Relaxed crystal structures

LaTiSbS6 (P6322), relaxed in r2SCAN+rVV10:
{"group": "P6_322", "cell": {"a": 6.521, "c": 13.041}, "sites": [["La", "2c", "1/3", "2/3", 0.25], ["Ti", "2d", "1/3", "2/3", 0.75], ["Sb", "2b", 0, 0, 0.25], ["S", "12i", 0.0527, 0.3439, 0.8604]]}

LaTiSbS6 (P21/m), relaxed in r2SCAN+rVV10:
{"group": "P2_1/m", "cell": {"a": 11.394, "b": 3.801, "c": 9.946, "beta": 91.91}, "sites": [["La", "2e", 0.1858, 0.75, 0.4661], ["Ti", "2e", 0.0732, 0.25, 0.1352], ["Sb", "2e", 0.361, 0.25, 0.9144], ["S", "2e", 0.9261, 0.75, 0.1036], ["S", "2e", 0.2121, 0.75, 0.1628], ["S", "2e", 0.0187, 0.25, 0.359], ["S", "2e", 0.4919, 0.75, 0.8407], ["S", "2e", 0.3715, 0.25, 0.5093], ["S", "2e", 0.2593, 0.25, 0.6711]]}

LaTiSbS6 (P-1), relaxed in r2SCAN+rVV10:
{"group": "P-1", "cell": {"a": 5.655, "b": 5.979, "c": 47.865, "alpha": 89.64, "beta": 87.82, "gamma": 91.09}, "sites": [["Ti", "2i", -0.0066, 0.2481, 0.0193], ["Ti", "2i", -0.0163, 0.7456, 0.0516], ["Ti", "2i", -0.029, 0.2485, 0.091], ["Ti", "2i", -0.0202, 0.7492, 0.1217], ["S", "2i", 0.2424, 0.9208, 0.018], ["S", "2i", 0.7464, 0.5768, 0.0182], ["S", "2i", 0.2315, 0.4186, 0.0529], ["S", "2i", 0.7377, 0.0755, 0.0533], ["S", "2i", 0.225, 0.9224, 0.0887], ["S", "2i", 0.7306, 0.5734, 0.0898], ["S", "2i", 0.2195, 0.4298, 0.1226], ["S", "2i", 0.7207, 0.0542, 0.1242], ["S", "2i", 0.1885, -0.0688, 0.1649], ["S", "2i", 0.7182, 0.5259, 0.1673], ["La", "2i", 0.2045, 0.4584, 0.1823], ["La", "2i", 0.6949, -0.0184, 0.1842], ["S", "2i", 0.0074, 0.724, 0.2306], ["S", "2i", 0.3648, 0.7265, 0.2305], ["S", "2i", 0.4354, 0.2298, 0.2299], ["S", "2i", 0.939, 0.2253, 0.2299], ["La", "2i", 0.1741, -0.0113, 0.2775], ["La", "2i", 0.6684, 0.4701, 0.2765], ["S", "2i", 0.1577, 0.4822, 0.2936], ["S", "2i", 0.6755, -0.0398, 0.2913], ["S", "2i", 0.1889, -0.0415, 0.3402], ["S", "2i", 0.6082, 0.4456, 0.3397], ["Sb", "2i", 0.1891, 0.5371, 0.3489], ["Sb", "2i", 0.5861, 0.0126, 0.362], ["S", "2i", 0.3543, 0.7119, 0.3966], ["S", "2i", 0.4897, 0.2145, 0.4068], ["S", "2i", 0.0599, 0.8948, 0.4083], ["S", "2i", 0.8051, 0.3959, 0.4104], ["Sb", "2i", 0.186, 0.9371, 0.4571], ["Sb", "2i", 0.757, 0.4284, 0.4618], ["S", "2i", 0.1778, 0.5254, 0.4673], ["S", "2i", 0.7748, 0.0212, 0.4733]]}

LaTiSbS6 (P21/m), relaxed in r2SCAN+rVV10:
{"group": "P2_1/m", "cell": {"a": 8.593, "b": 3.717, "c": 12.449, "beta": 77.99}, "sites": [["La", "2e", 0.4855, 0.75, 0.2042], ["Ti", "2e", 0.142, 0.25, 0.058], ["Sb", "2e", 0.964, 0.75, 0.3714], ["S", "2e", 0.956, 0.75, 0.1105], ["S", "2e", 0.3367, 0.75, 0.9955], ["S", "2e", 0.1903, 0.25, 0.2387], ["S", "2e", 0.8295, 0.25, 0.5081], ["S", "2e", 0.4809, 0.25, 0.3769], ["S", "2e", 0.7044, 0.25, 0.2758]]}

LaSbS4 (P-1), no spin, relaxed in r2SCAN+rVV10:
{"group": "P-1", "cell": {"a": 5.656, "b": 6.016, "c": 33.926, "alpha": 89.38, "beta": 87.26, "gamma": 89.98}, "sites": [["S", "2i", 0.2411, 0.9901, 0.0313], ["S", "2i", 0.7401, 0.5068, 0.0343], ["La", "2i", 0.2348, 0.477, 0.0523], ["La", "2i", 0.7345, -0.0029, 0.0551], ["S", "2i", 0.0365, 0.7404, 0.1198], ["S", "2i", 0.3944, 0.7406, 0.1199], ["S", "2i", 0.4638, 0.2424, 0.1202], ["S", "2i", 0.9657, 0.2431, 0.1202], ["La", "2i", 0.1972, 0.0026, 0.1863], ["La", "2i", 0.6896, 0.4831, 0.1852], ["S", "2i", 0.1783, 0.4963, 0.2093], ["S", "2i", 0.6971, 0.9701, 0.2063], ["S", "2i", 0.2036, 0.972, 0.2748], ["S", "2i", 0.625, 0.4516, 0.2742], ["Sb", "2i", 0.2057, 0.5518, 0.2869], ["Sb", "2i", 0.5992, 0.0218, 0.3051], ["S", "2i", 0.367, 0.7221, 0.3545], ["S", "2i", 0.4968, 0.2213, 0.3685], ["S", "2i", 0.065, 0.8995, 0.3707], ["S", "2i", 0.8087, 0.4002, 0.3736], ["Sb", "2i", 0.1872, 0.9354, 0.4395], ["Sb", "2i", 0.7582, 0.4336, 0.4462], ["S", "2i", 0.1778, 0.5253, 0.4535], ["S", "2i", 0.7762, 0.0288, 0.4627]]}

LaTiSbS6 (Pmc21), relaxed in r2SCAN+rVV10:
{"group": "Pmc2_1", "cell": {"a": 3.852, "b": 13.101, "c": 7.855}, "sites": [["La", "2b", 0.5, 0.0821, 0.07], ["Ti", "2a", 0, 0.1959, 0.5388], ["Sb", "2b", 0.5, 0.377, 0.1362], ["S", "2a", 0, 0.0393, 0.3665], ["S", "2b", 0.5, 0.1398, 0.6943], ["S", "2b", 0.5, 0.2351, 0.3377], ["S", "2a", 0, 0.2562, -0.0108], ["S", "2a", 0, 0.3728, 0.5821], ["S", "2a", 0, 0.4556, 0.3604]]}

LaTiSbS6 (Cmc21), relaxed in r2SCAN+rVV10:
{"group": "Cmc2_1", "cell": {"a": 3.822, "b": 25.667, "c": 8.281}, "sites": [["La", "4a", 0, 0.5372, 0.07], ["Ti", "4a", 0, 0.0991, 0.4596], ["Sb", "4a", 0, 0.6693, 0.8221], ["S", "4a", 0, 0.0131, 0.3433], ["S", "4a", 0, 0.5754, 0.6539], ["S", "4a", 0, 0.6228, 0.3042], ["S", "4a", 0, 0.1279, -0.002], ["S", "4a", 0, 0.1885, 0.5741], ["S", "4a", 0, 0.2313, 0.3661]]}

LaTiSbS6 (Cmc21), no spin, relaxed in r2SCAN+rVV10:
{"group": "Cmc2_1", "cell": {"a": 3.992, "b": 28.104, "c": 7.123}, "sites": [["La", "4a", 0, 0.5382, 0.07], ["Ti", "4a", 0, 0.101, 0.572], ["Sb", "4a", 0, 0.6784, 0.1004], ["S", "4a", 0, 0.0226, 0.368], ["S", "4a", 0, 0.5633, 0.6842], ["S", "4a", 0, 0.6166, 0.3387], ["S", "4a", 0, 0.1196, 0.9342], ["S", "4a", 0, 0.1854, 0.5848], ["S", "4a", 0, 0.2166, 0.3229]]}

LaTiSbS6 (Cmc21), relaxed in r2SCAN+rVV10:
{"group": "Cmc2_1", "cell": {"a": 3.816, "b": 28.651, "c": 7.55}, "sites": [["La", "4a", 0, 0.5391, 0.07], ["Ti", "4a", 0, 0.0929, 0.537], ["Sb", "4a", 0, 0.6945, 0.161], ["S", "4a", 0, 0.0201, 0.3611], ["S", "4a", 0, 0.5596, 0.6899], ["S", "4a", 0, 0.6214, 0.3526], ["S", "4a", 0, 0.1208, 0.9909], ["S", "4a", 0, 0.1529, 0.7466], ["S", "4a", 0, 0.23, 0.3307]]}

LaTiSbS6 (Cmc21), relaxed in r2SCAN+rVV10:
{"group": "Cmc2_1", "cell": {"a": 3.694, "b": 28.7, "c": 7.554}, "sites": [["La", "4a", 0, 0.5374, 0.07], ["Ti", "4a", 0, 0.1028, 0.5937], ["Sb", "4a", 0, 0.1892, 0.1117], ["S", "4a", 0, 0.0294, 0.3737], ["S", "4a", 0, 0.5556, 0.6999], ["S", "4a", 0, 0.6276, 0.3755], ["S", "4a", 0, 0.1142, 0.9531], ["S", "4a", 0, 0.6658, 0.607], ["S", "4a", 0, 0.726, 0.9414]]}

LaTiSbS6 (Pnma), relaxed in r2SCAN+rVV10:
{"group": "Pnma", "cell": {"a": 9.236, "b": 3.818, "c": 23.982}, "sites": [["La", "4c", 0.1386, 0.75, 0.0717], ["Ti", "4c", 0.8101, 0.25, 0.1396], ["Sb", "4c", 0.5053, 0.75, 0.1988], ["S", "4c", 0.9037, 0.25, 0.0508], ["S", "4c", 0.3567, 0.25, 0.0467], ["S", "4c", 0.3143, 0.25, 0.1324], ["S", "4c", -0.0451, 0.75, 0.172], ["S", "4c", 0.641, 0.75, 0.1105], ["S", "4c", 0.6748, 0.25, 0.2305]]}

LaTiSbS6 (P21/m), no spin, relaxed in r2SCAN+rVV10:
{"group": "P2_1/m", "cell": {"a": 10.803, "b": 3.835, "c": 11.504, "beta": 61.25}, "sites": [["La", "2e", 0.1434, 0.75, 0.08], ["Ti", "2e", 0.8391, 0.25, 0.3743], ["Sb", "2e", 0.5345, 0.75, 0.6532], ["S", "2e", 0.9086, 0.25, 0.153], ["S", "2e", 0.3444, 0.25, 0.9132], ["S", "2e", 0.3252, 0.25, 0.1027], ["S", "2e", 0.9687, 0.75, 0.3768], ["S", "2e", 0.6539, 0.75, 0.4036], ["S", "2e", 0.7054, 0.25, 0.6238]]}

LaTiSbS6 (Pnma), relaxed in r2SCAN+rVV10:
{"group": "Pnma", "cell": {"a": 21.191, "b": 3.792, "c": 10.833}, "sites": [["La", "4c", 0.0276, 0.75, 0.1931], ["Ti", "4c", 0.1774, 0.25, 0.0625], ["Sb", "4c", 0.3151, 0.75, 0.9455], ["S", "4c", 0.0755, 0.25, 1.0007], ["S", "4c", 0.9487, 0.25, 0.3089], ["S", "4c", 0.0403, 0.25, 0.3821], ["S", "4c", 0.1712, 0.75, 0.2109], ["S", "4c", 0.2002, 0.75, 0.9119], ["S", "4c", 0.2966, 0.25, 0.097]]}

LaTiSbS6 (P21/m), relaxed in r2SCAN+rVV10:
{"group": "P2_1/m", "cell": {"a": 10.889, "b": 3.852, "c": 10.031, "beta": 103.25}, "sites": [["La", "2e", 0.1983, 0.75, 0.5036], ["Ti", "2e", 0.0716, 0.25, 0.1508], ["Sb", "2e", 0.3448, 0.75, 0.9654], ["S", "2e", 0.9112, 0.75, 0.0811], ["S", "2e", 0.2147, 0.75, 0.2076], ["S", "2e", 0.0162, 0.25, 0.3616], ["S", "2e", 0.4521, 0.25, 0.1233], ["S", "2e", 0.3987, 0.25, 0.5757], ["S", "2e", 0.2878, 0.25, 0.7215]]}

LaTiSbS6 (P-1), relaxed in r2SCAN+rVV10:
{"group": "P-1", "cell": {"a": 10.887, "b": 3.905, "c": 10.021, "alpha": 89.5, "beta": 103.3, "gamma": 89.61}, "sites": [["La", "2i", 0.1983, 0.758, 0.5065], ["Ti", "2i", 0.0741, 0.3353, 0.1534], ["Sb", "2i", 0.3455, 0.7483, 0.9658], ["S", "2i", 0.0189, 0.263, 0.3623], ["S", "2i", 0.0921, 0.2615, 0.9235], ["S", "2i", 0.2173, 0.7758, 0.2114], ["S", "2i", 0.2875, 0.2543, 0.7231], ["S", "2i", 0.397, 0.2535, 0.5762], ["S", "2i", 0.4521, 0.25, 0.1226]]}

LaTiSbS6 (P21/c), relaxed in r2SCAN+rVV10:
{"group": "P2_1/n", "cell": {"a": 3.83, "b": 9.248, "c": 23.932, "beta": 89.94}, "sites": [["La", "4e", 0.7512, 0.1382, 0.0717], ["Ti", "4e", 0.2877, 0.8085, 0.1395], ["Sb", "4e", 0.745, 0.505, 0.1986], ["S", "4e", 0.2539, 0.9046, 0.051], ["S", "4e", 0.2521, 0.3558, 0.0467], ["S", "4e", 0.25, 0.3135, 0.1326], ["S", "4e", 0.7514, 0.9545, 0.1722], ["S", "4e", 0.747, 0.6398, 0.1099], ["S", "4e", 0.2475, 0.6742, 0.2302]]}

LaTiSbS6 (P-1), relaxed in r2SCAN+rVV10:
{"group": "P-1", "cell": {"a": 6.404, "b": 8.452, "c": 8.576, "alpha": 76.75, "beta": 89.5, "gamma": 70.97}, "sites": [["La", "2i", 0.2057, 0.1107, 0.3239], ["Ti", "2i", 0.2581, 0.9766, 0.9265], ["Sb", "2i", 0.1792, 0.5993, 0.3802], ["S", "2i", 0.0179, 0.7981, 1], ["S", "2i", 0.0868, 0.0982, 0.6492], ["S", "2i", 0.1034, 0.5329, 0.6719], ["S", "2i", 0.4739, 0.7623, 0.5582], ["S", "2i", 0.4857, 0.7224, 0.8087], ["S", "2i", 0.4862, 0.8573, 0.1604]]}
